Relaxed structures: amorphous Ge11As8Se81

A learned potential made each cell by melting and quenching, and DFT then relaxed it at 0 K.

A cell of the glass, with its volume free (8 As, 11 Ge and 81 Se atoms), relaxed in r2SCAN+rVV10:
100
Lattice="14.5051 0 0 0 14.5051 0 0 0 14.5051" pbc="T T T"
Se 2.009 5.495 0.093
Se 8.496 0.8 0.281
Se 14.165 8.664 0.525
As 12.28 14.353 0.481
Se 4.032 2.36 0.572
Se 13.487 4.232 0.649
Se 5.173 10.826 0.642
Se 10.841 12.423 0.968
As 1.857 8.748 1.109
Se 7.353 10.869 1.524
Se 14.293 13.955 1.789
Se 6.143 5.782 1.887
Se 12.11 3.094 2.225
Se 7.366 1.131 2.339
Se 2.314 4.392 2.253
Se 1.807 10.91 2.397
Se 3.674 14.444 2.616
Se 7.962 6.989 2.695
Ge 4.107 10.977 2.775
Se 13.858 6.471 2.892
Se 9.998 13.24 3.006
Se 12.902 10.663 3.096
Ge 7.148 9.206 3.227
Se 8.438 2.952 3.275
Se 3.035 6.095 3.585
Se 4.945 12.908 3.909
Se 13.503 14.485 3.924
Ge 12.768 4.613 4.024
Se 4.922 9.112 4.036
Ge 12.01 12.609 4.111
Se 3.109 1.515 4.273
As 11.282 7.739 4.491
Se 10.262 2.184 4.562
Se 0.928 6.982 4.557
Se 8.788 10.237 4.604
Se 10.831 5.457 5.117
Ge 13.444 10.338 5.404
Se 13.981 3.272 5.584
Se 1.174 11.13 5.742
Se 1.948 0.181 5.793
Se 9.453 8.42 5.911
Se 7.037 3.67 6.077
As 9.355 0.586 6.179
Se 13.002 8.143 6.162
Se 7.047 1.338 6.279
Se 11.861 11.879 6.364
Se 6.323 7.326 6.745
Se 3.908 13.936 6.933
Se 2.568 8.016 7.092
Se 14.385 4.875 7.263
Se 6.197 10.99 7.67
Se 7.049 13.132 7.674
Se 0.665 12.219 7.802
Ge 4.452 7.144 8.209
Se 10.109 1.539 8.272
Ge 6.616 4.33 8.335
Se 7.811 6.414 8.334
Se 12.335 0.788 8.406
Se 8.038 9.906 8.67
Se 4.326 4.822 8.789
Se 12.852 4.463 9.014
Se 13.694 9.505 9.25
As 2.676 11.897 9.152
Se 3.261 14.279 9.184
Se 11.413 6.298 9.291
As 1.56 8.969 9.334
Se 12.243 13.15 9.371
Se 1.384 6.619 9.779
Se 5.799 1.363 10.049
Se 7.516 3.054 10.113
As 7.205 13.899 10.053
Se 4.578 8.509 10.191
Ge 12.826 7.755 10.635
Ge 6.832 9.114 10.557
Se 10.402 10.285 10.875
Se 5.516 12.512 11.083
Se 1.573 12.088 11.333
Se 2.803 3.033 11.441
Se 7.991 7.26 11.497
Ge 11.689 13.616 11.631
Se 12.956 2.433 11.708
Se 0.087 6.588 11.742
Se 10.878 1.334 11.958
Se 1.145 9.857 12.047
Se 9.853 12.142 12.156
Se 6.678 10.8 12.253
Se 2.441 0.875 12.355
Se 11.676 8.89 12.394
Se 5.325 5.411 12.579
Se 10.352 4.811 12.72
Se 13.464 13.266 13.182
Se 2.978 9.311 13.395
Se 4.456 0.644 13.501
Se 7.594 2.54 13.492
Ge 3.563 4.093 13.463
Se 14.059 2.329 13.725
Se 7.677 7.949 13.726
Se 11.981 5.868 13.911
Se 8.534 4.528 14.245
As 5.455 7.057 14.337

A cell of the glass, with its volume free (8 As, 11 Ge and 81 Se atoms), relaxed in r2SCAN+rVV10:
100
Lattice="14.5049 0 0 0 14.5049 0 0 0 14.5049" pbc="T T T"
Se 11.934 3.225 0.115
Se 4.302 6.149 0.105
Se 8.171 4.915 0.185
Ge 9.813 8.944 0.669
Se 7.998 11.703 0.737
Se 1.63 9.205 0.76
Se 0.606 1.169 0.929
Se 3.879 2.458 0.856
Se 0.574 5.418 0.998
Se 8.791 1.08 1.146
As 10.219 12.458 1.404
Se 11.386 10.32 1.769
Ge 10.865 1.973 1.855
Se 7.888 8.267 1.955
Se 3.51 9.089 2.191
Ge 8.625 4.716 2.518
Se 2.477 12.387 2.785
Se 12.255 0.302 2.86
Se 3.771 1.744 3.112
Se 6.583 3.699 3.124
Ge 1.429 1.17 3.187
Se 0.823 6.4 3.151
Se 10.498 3.621 3.506
Se 8.89 6.867 3.525
Se 9.222 12.788 3.569
Ge 2.341 10.286 3.884
Se 5.349 13.713 3.896
Se 4.535 6.714 4.006
Se 2.597 5.252 4.096
Se 0.035 9.886 4.296
Se 1.149 13.611 4.338
Se 0.215 2.748 4.489
Se 6.066 11.504 4.489
As 10.708 14.379 4.682
As 7.11 0.7 4.911
Ge 6.626 4.071 5.452
Se 9.73 9.799 5.527
Se 12.211 12.922 5.904
Se 5.461 6.106 6.033
Se 11.113 7.982 5.958
Se 3.214 9.784 6.027
Se 5.647 2.088 6.309
Se 1.612 2.491 6.381
Se 8.722 4.743 6.393
Se 7.616 9.095 6.388
Ge 0.887 9.598 6.499
Se 11.617 2.376 6.594
Ge 6.103 12.299 6.719
Se 7.932 13.836 6.703
Se 12.733 4.381 6.924
Se 4.038 13.531 7.015
As 9.336 2.699 7.459
Se 14.488 7.574 7.457
Se 0.697 0.732 7.55
Se 10.872 12.518 7.852
Se 12.381 8.433 7.965
Se 0.235 11.35 7.97
Se 6.911 10.516 8.13
As 4.085 4.322 8.437
Se 14.008 4.073 8.985
Se 10.644 5.804 9.068
As 13.603 1.749 9.183
Se 3.184 10.624 9.252
Se 3.506 6.466 9.391
Se 3.799 13.677 9.361
Se 6.269 4.391 9.463
Se 9.94 3.594 9.607
Se 12.363 12.596 9.637
Se 4.726 1.215 10.026
As 0.944 10.128 9.957
Se 3.062 2.898 10.183
Se 7.802 8.099 10.454
Se 4.515 9.393 10.764
Se 8.16 1.002 10.87
Se 9.868 7.031 10.884
Ge 5.097 5.747 11.038
Se 11.581 14.394 11.131
Se 0.449 1.615 11.189
Se 6.673 12.167 11.189
Se 0.497 12.021 11.408
Se 8.581 13.378 11.78
Se 0.546 5.072 12.101
Se 12.786 5.779 12.066
Se 12.25 9.507 12.085
Se 1.528 7.218 12.151
Se 6.453 7.328 12.226
Se 13.392 0.257 12.481
Se 6.854 2.121 12.487
Se 4.971 12.999 12.619
Se 10.69 2.568 12.751
Se 3.964 4.562 12.835
Se 3.38 9.731 12.798
Se 13.757 10.972 13.143
Se 8.695 10.264 13.52
As 12.971 7.691 13.555
Ge 8.627 2.717 13.928
Se 4.692 11.262 14.116
Se 2.689 0.708 14.406
Se 10.836 6.955 14.424
Ge 2.036 6.977 14.451

A cell of the glass, with its volume free (8 As, 11 Ge and 81 Se atoms), relaxed in r2SCAN+rVV10:
100
Lattice="14.4748 0 0 0 14.4748 0 0 0 14.4748" pbc="T T T"
Se 9.567 3.396 0.071
Se 14.07 10.043 0.052
Se 9.542 13.528 0.344
Se 11.037 5.088 0.736
Se 4.952 12.272 0.656
Se 0.841 6.438 0.99
Se 5.095 1.948 1.193
Se 6.689 5.26 1.18
Se 13.852 13.272 1.381
Se 7.273 8.801 1.499
Se 6.999 0.707 1.912
Se 12.629 3.771 1.914
Se 0.912 10.139 2.063
Se 1.319 14.243 2.095
Se 12.102 7.963 2.379
Ge 0.035 8.029 2.592
Ge 6.238 7.031 2.704
Se 4.885 11.728 2.891
Se 3.914 7.273 3.162
Se 4.923 3.118 3.332
Se 10.825 0.587 3.408
Se 0.061 1.335 3.454
Se 8.676 11.374 3.508
Ge 7.062 2.177 3.8
Se 11.034 11.454 3.756
Se 8.837 3.753 3.854
Ge 12.714 4.752 4.074
Se 4.697 13.828 4.11
Se 11.502 6.788 4.334
Se 0.55 5.08 4.628
Se 0.707 7.444 4.77
Se 1.629 2.235 4.858
Ge 10.244 2.241 5.01
Se 6.925 6.858 4.957
Se 11.469 13.377 4.986
Se 2.261 10.071 5.39
As 4.562 7.157 5.483
Se 7.185 0.608 5.606
Se 1.465 12.294 5.563
Se 6.084 10.398 5.82
As 8.083 11.749 5.802
Se 12.127 3.344 5.928
Se 3.734 4.896 5.898
Ge 3.642 13.119 6.126
Se 13.287 9.756 6.684
Se 1.172 0.959 6.814
Se 9.019 1.455 6.879
Se 9.636 10.243 6.935
Ge 1.06 9.539 7.408
Se 4.987 11.675 7.455
Se 3.342 0.521 7.565
Se 6.626 3.811 7.881
Se 12.627 11.712 7.877
Se 1.521 7.282 8.037
Ge 4.495 4.789 8.148
Se 9.957 5.291 8.206
Se 13.766 6.377 8.231
Se 0.214 4.247 8.542
Se 11.488 0.439 8.558
As 0.232 12.808 8.596
Se 6.87 7.466 8.843
Se 8.481 10.686 8.94
Se 8.218 13.083 9.104
Se 4.591 6.968 9.204
Ge 7.808 5.327 9.256
Se 1.562 10.916 9.256
Se 3.339 3.296 9.576
Se 11.071 8.51 9.874
Se 13.199 1.103 10.016
Se 11.257 4.857 10.11
Se 9.919 14.085 10.277
As 1.621 4.78 10.45
As 13.415 8.488 10.507
As 11.011 10.804 10.581
As 9.727 3.078 10.693
Se 5.186 13.87 10.689
Se 13.922 13.481 10.828
Se 6.296 1.449 11.003
Se 2.887 14.211 11.063
Se 7.937 4.53 11.499
Se 13.145 10.572 11.767
Se 0.593 3.195 11.904
Se 13.314 6.867 12.312
Se 9.352 10.659 12.425
Se 5.777 7.382 12.544
Se 2.472 8.304 12.468
Se 10.697 2.341 12.775
Se 3.887 4.69 12.945
Se 9.436 7.112 13.119
Se 7.965 13.564 13.122
Se 6.931 1.286 13.274
Se 2.589 14.436 13.388
Se 11.504 13.144 13.53
Ge 0.448 7.943 13.677
Se 2.099 3.482 13.799
As 3.844 6.958 13.915
Se 10.276 9.149 13.927
Se 13.007 0.313 14.167
Ge 7.361 7.117 14.305
Se 2.729 12.268 14.262

A cell of the glass, with its volume free (8 As, 11 Ge and 81 Se atoms), relaxed in r2SCAN+rVV10:
100
Lattice="14.4182 0 0 0 14.4182 0 0 0 14.4182" pbc="T T T"
Ge 2.614 4.089 0.035
Se 4.6 2.81 0.383
Se 8.225 3.688 0.543
Se 12.643 6.484 0.995
Se 5.975 6.662 0.97
Se 5.596 12.043 1.192
Se 1.382 8.721 1.542
Ge 13.424 8.676 1.502
Se 4.533 9.981 1.715
Se 10.494 2.918 1.78
Se 10.09 13.653 1.795
Se 2.063 5.307 2.013
Ge 7.231 5.012 2.139
Se 3.071 13.827 2.056
Se 7.937 0.068 2.249
Se 0.821 0.166 2.474
Ge 4.287 2.71 2.724
Se 12.612 1.822 2.812
As 13.99 12.52 2.862
Ge 7.132 12.371 2.976
Se 2.013 3.276 3.212
Se 9.06 10.994 3.207
Se 8.921 6.208 3.352
Ge 10.443 4.413 3.635
Se 12.611 9.5 3.619
Se 4.369 0.524 3.681
As 11.084 0.313 3.785
Se 5.818 4.131 3.857
Se 12.552 5.474 4.111
Se 1.364 11.503 4.086
Se 3.679 7.381 4.282
Se 7.953 9.221 4.38
Se 0.172 9.519 4.827
Se 12.627 13.173 4.763
Se 5.956 12.422 5.026
Se 3.717 9.504 5.24
Se 1.834 6.426 5.402
Se 9.714 3.073 5.456
Ge 6.943 10.529 6.074
Se 1.575 1.18 6.177
Se 13.785 2.047 6.225
Se 12.551 5.258 6.46
Se 7.366 0.762 6.629
Se 5.554 2.278 6.588
Se 7.113 6.033 6.574
As 10.256 11.659 6.669
Se 2.771 4.812 6.804
Ge 9.092 4.749 7.007
Se 5.115 9.443 7.128
Se 10.694 6.513 7.179
Se 0.501 12.118 7.172
Se 10.489 14.019 7.163
Se 3.783 13.442 7.805
Se 8.314 11.058 7.934
As 1.486 14.125 8.108
Se 3.865 6.301 8.335
Se 11.701 10.667 8.419
Ge 4.561 1.204 8.453
Se 13.082 1.839 8.459
Se 5.968 5.41 8.604
Ge 8.098 1.462 8.777
Se 13.269 12.242 8.963
Se 8.976 3.67 9.148
Se 1.855 9.55 9.057
Se 2.713 2.505 9.197
Se 9.705 14.216 9.371
Se 12.918 3.929 9.499
Se 13.143 7.708 9.825
Se 1.08 7.461 9.861
Se 6.182 1.312 10.217
Se 5.849 12.643 10.427
Se 5.287 10.322 10.462
Se 9.024 8.018 10.588
Se 0.511 4.419 10.671
Se 2.925 10.677 10.791
Se 2.961 1.892 11.489
Se 6.533 6.397 11.617
Se 8.137 9.84 11.607
As 11.294 1.758 11.753
As 0.594 2.268 11.853
Se 5.046 4.635 11.942
Se 10.539 5.559 11.903
Ge 12.305 7.215 12.026
Se 13.004 13.074 12.251
Se 0.925 13.041 12.398
Se 8.983 1.388 12.515
Se 2.964 5.568 12.613
Se 6.729 12.927 12.627
Se 8.997 13.41 12.662
Se 11.646 3.765 13.031
Se 11.133 9.012 13.08
Se 13.985 6.359 13.481
Se 12.313 0.473 13.579
As 1.688 9.527 13.713
As 7.741 6.787 13.77
Se 7.502 9.248 13.794
Se 4.106 9.238 13.962
Se 0.717 2.65 14.185
Se 12.831 10.19 14.16
Se 1.468 11.885 14.371

A cell of the glass, with its volume free (8 As, 11 Ge and 81 Se atoms), relaxed in r2SCAN+rVV10:
100
Lattice="14.4735 0 0 0 14.4735 0 0 0 14.4735" pbc="T T T"
Ge 10.038 8.568 0.019
Se 4.963 5.957 0.264
Se 1.421 6.21 0.27
As 9.521 13.581 0.378
Se 7.216 14.332 0.448
Se 13.302 10.078 0.653
Se 4.155 1.111 0.964
Se 9.976 6.369 1.082
Ge 13.958 5.217 1.224
Se 11.021 10.405 1.217
Ge 6.133 12.367 1.198
Se 5.294 3.115 1.614
As 10.393 2.314 1.684
Se 7.652 3.049 2.046
Se 7.856 10.893 1.965
Ge 2.661 11.961 1.976
Se 6.139 6.534 2.2
Se 2.092 9.661 2.207
Se 12.646 6.668 2.6
Se 0.345 3.517 2.669
Ge 14.442 10.644 2.684
Se 0.693 12.932 2.882
Se 10.748 0.674 3.146
Se 4.664 12.681 3.055
As 4.492 5.477 3.663
Se 8.516 12.221 3.81
Se 0.092 7.086 3.961
Se 7.803 1.869 4.137
Ge 0.22 4.827 4.658
Se 3.913 7.598 4.738
Se 13.412 10.118 4.781
Se 5.666 2.335 4.914
Se 2.587 0.886 5
Se 8.04 9.003 5.207
Se 12.88 12.41 5.244
Se 0.158 1.117 5.311
Se 5.928 4.639 5.431
Se 10.415 6.867 5.54
Se 7.26 11.197 5.543
Se 2.252 4.329 5.805
Se 12.875 3.935 5.915
Se 3.344 10.546 6.273
Se 10.784 12.126 6.32
Ge 2.809 6.528 6.582
Se 3.465 14.038 6.705
Se 6.042 7.438 6.79
Se 10.025 2.148 7.148
Ge 11.6 5.534 7.084
As 9.462 8.479 7.103
Se 0.729 7.368 7.342
Se 13.982 0.333 7.368
Se 6.913 14.343 7.451
As 1.444 10.901 7.703
As 4.922 1.255 7.789
Se 5.04 10.16 7.881
Se 4.433 6.413 8.318
Se 7.855 7.258 8.424
Se 10.41 4.057 8.511
Ge 8.262 1.447 8.593
Se 11.213 12.592 8.565
Se 13.918 2.121 8.935
Se 12.203 6.955 8.916
Se 7.049 3.497 8.973
Se 1.428 8.867 8.993
Se 4.683 12.208 9.005
Se 2.791 3.65 9.098
Se 12.61 10.697 9.122
Se 2.487 11.798 9.745
Se 8.374 11.394 9.757
Se 1.504 1.788 9.951
Se 4.691 0.699 10.205
Se 9.421 0.513 10.445
Se 13.038 5.276 10.413
Ge 5.658 2.778 10.76
Se 6.583 10.199 10.762
Se 3.889 4.378 11.033
Se 0.722 5.877 11.068
Se 14.433 13.237 11.14
Se 13.188 11.215 11.309
As 7.973 13.237 11.309
Se 7.574 8.327 11.732
Se 9.622 4.708 11.822
Se 3.634 8.352 12.206
Se 13.063 0.252 12.352
Se 11.343 7.979 12.616
Se 1.457 9.162 12.595
Se 6.843 2.561 12.805
Se 9.651 12.352 12.77
Se 7.514 4.79 12.955
As 0.109 7.229 12.999
Se 3.274 1.801 13.371
Ge 10.953 5.777 13.48
Se 4.885 11.428 13.834
Se 1.106 2.497 13.895
Se 12.681 4.202 13.942
Se 10.179 1.282 13.998
Se 7.68 8.843 14.041
Se 2.902 12.648 14.177
Se 14.29 0.57 14.315
Se 4.572 8.325 14.335

A cell of the glass, with its volume free (8 As, 11 Ge and 81 Se atoms), relaxed in r2SCAN+rVV10:
100
Lattice="14.5011 0 0 0 14.5011 0 0 0 14.5011" pbc="T T T"
Se 11.445 0.125 0.047
Se 7.694 10.605 0.184
Ge 13.514 1.236 0.375
Se 1.429 6.876 0.433
Se 4.866 4.595 0.514
Se 11.848 4.497 0.717
Se 14.488 11.361 0.667
Se 12.749 8.176 0.843
Se 4.992 8.385 0.763
Se 3.062 9.803 0.897
Se 1.468 3.366 1.188
Ge 3.654 6.476 1.245
Se 3.764 0.796 1.4
Se 6.946 12.109 1.861
Se 3.55 11.771 2.02
Ge 13.648 9.811 2.305
Se 8.113 5.85 2.441
Se 8.657 8.119 2.57
Se 13.971 1.695 2.662
Se 3.234 2.713 2.72
Ge 1.04 6.902 2.784
Se 9.078 0.328 3.238
Se 8.783 12.517 3.291
Se 3.137 6.053 3.524
Se 6.657 2.828 3.556
Se 10.238 5.482 3.57
Se 11.899 10.757 3.628
Se 13.902 5.407 3.686
Se 12.88 14.355 3.737
Se 0.812 9.034 3.783
Se 10.763 3.272 3.911
Se 5.528 14.075 3.954
Se 7.262 9.181 4.143
Se 0.47 13.377 4.294
Se 3.216 11.56 4.376
As 7.315 0.9 4.882
Se 5.619 4.121 5.214
Se 5.316 12.068 5.266
Se 13.108 6.635 5.523
Se 13.132 10.924 5.606
Se 3.47 1.957 5.912
Se 9.816 2.669 6.029
Se 7.519 5.14 6.249
Se 4.476 7.887 6.263
Se 8.115 8.989 6.324
Se 0.732 13.402 6.628
Se 10.811 12.804 6.675
Se 14.338 2.695 6.831
Ge 6.63 7.23 7.021
Ge 1.59 1.084 7.056
Se 12.053 9.495 7.147
Se 14.489 6.412 7.39
Se 1.051 8.544 7.546
Se 10.944 3.989 7.582
Se 10.1 6.213 7.59
Se 9.125 14.058 7.684
Se 7.457 12.338 7.976
As 4.297 2.395 8.148
Se 3.24 4.602 8.335
As 3.241 8.012 8.354
Se 5.577 13.628 8.391
As 11.164 11.249 8.536
Se 3.834 10.343 8.592
Se 13.45 2.034 8.921
Se 2.628 0.939 9.186
Se 6.603 7.05 9.389
Se 13.203 11.901 9.607
Ge 8.884 6.366 9.672
Se 2.26 11.408 9.996
Se 12.804 3.951 10.06
Se 8.756 9.978 10.205
Se 6.237 0.081 10.519
Se 9.081 4.21 10.702
Ge 3.459 4.648 10.682
Se 10.981 0.88 10.803
Se 0.13 5.264 10.824
Se 10.012 8.088 10.932
Se 10.132 13.226 11.173
Se 6.69 10.152 11.301
Se 5.418 3.564 11.465
Se 1.542 3.596 11.684
Se 3.675 6.762 11.787
As 12.33 12.499 11.789
Se 0.374 8.912 11.995
Se 2.27 10.384 12.097
Se 4.598 14.364 12.125
Se 11.397 10.529 12.837
As 7.18 11.993 12.8
Ge 8.817 5.006 12.937
Ge 5.389 5.499 12.879
As 10.698 1.846 13.012
Se 7.329 6.862 12.957
Se 8.341 1.374 13.127
Se 4.792 12.22 13.172
Se 0.759 0.237 13.61
Se 10.883 5.98 13.705
Ge 13.461 9.782 13.707
Se 13.466 3.39 13.821
As 2.518 1.865 14.086
Se 8.025 3.301 14.434
